Relaxed crystal structures

Ca2NiFeO6 (P21/c), relaxed in r2SCAN:
{"group": "P2_1/n", "cell": {"a": 5.237, "b": 5.262, "c": 7.418, "beta": 89.96}, "sites": [["Ca", "4e", 0.9927, 0.0396, 0.2495], ["Fe", "2b", 0.5, 0, 0], ["Ni", "2c", 0, 0.5, 0], ["O", "4e", 0.0672, 0.491, 0.2525], ["O", "4e", 0.7095, 0.2857, 0.0353], ["O", "4e", 0.2138, 0.2102, 0.9653]]}

SrNi2AcO6 (Fm-3m), relaxed in r2SCAN:
{"group": "Fm-3m", "cell": {"a": 7.676}, "sites": [["Ac", "4a", 0, 0, 0], ["Sr", "4b", 0.5, 0.5, 0.5], ["Ni", "8c", 0.25, 0.25, 0.25], ["O", "24d", 0, 0.25, 0.25]]}

Ac2NiCoO6 (Fm-3m), relaxed in r2SCAN:
{"group": "Fm-3m", "cell": {"a": 7.796}, "sites": [["Ac", "8c", 0.25, 0.25, 0.25], ["Co", "4a", 0, 0, 0], ["Ni", "4b", 0.5, 0.5, 0.5], ["O", "24e", 0.244, 0, 0]]}

Ac2NiFeO6 (Fm-3m), relaxed in r2SCAN:
{"group": "Fm-3m", "cell": {"a": 7.863}, "sites": [["Ac", "8c", 0.25, 0.25, 0.25], ["Fe", "4a", 0, 0, 0], ["Ni", "4b", 0.5, 0.5, 0.5], ["O", "24e", 0.2466, 0, 0]]}

Ac2NiCoO6 (P4/mmm), relaxed in r2SCAN:
{"group": "P4/mmm", "cell": {"a": 3.872, "c": 7.88}, "sites": [["Ac", "2h", 0.5, 0.5, 0.254], ["Co", "1a", 0, 0, 0], ["Ni", "1b", 0, 0, 0.5], ["O", "2f", 0, 0.5, 0], ["O", "2e", 0, 0.5, 0.5], ["O", "2g", 0, 0, 0.248]]}

Ac2NiCoO6 (P4/mmm), relaxed in r2SCAN:
{"group": "P4/mmm", "cell": {"a": 5.488, "c": 3.936}, "sites": [["Ac", "2e", 0, 0.5, 0.5], ["Co", "1a", 0, 0, 0], ["Ni", "1c", 0.5, 0.5, 0], ["O", "1b", 0, 0, 0.5], ["O", "1d", 0.5, 0.5, 0.5], ["O", "4j", 0.243, 0.243, 0]]}

PbAcNi2O6 (Fm-3m), relaxed in r2SCAN:
{"group": "Fm-3m", "cell": {"a": 7.694}, "sites": [["Ac", "4a", 0, 0, 0], ["Pb", "4b", 0.5, 0.5, 0.5], ["Ni", "8c", 0.25, 0.25, 0.25], ["O", "24d", 0, 0.25, 0.25]]}

Ca2NiCoO6 (P21/c), relaxed in r2SCAN:
{"group": "P2_1/n", "cell": {"a": 5.204, "b": 5.258, "c": 7.341, "beta": 89.9}, "sites": [["Ca", "4e", 0.9902, 0.0475, 0.2499], ["Co", "2b", 0.5, 0, 0], ["Ni", "2c", 0, 0.5, 0], ["O", "4e", 0.0762, 0.4867, 0.2516], ["O", "4e", 0.7041, 0.2931, 0.0375], ["O", "4e", 0.2069, 0.2074, 0.9603]]}
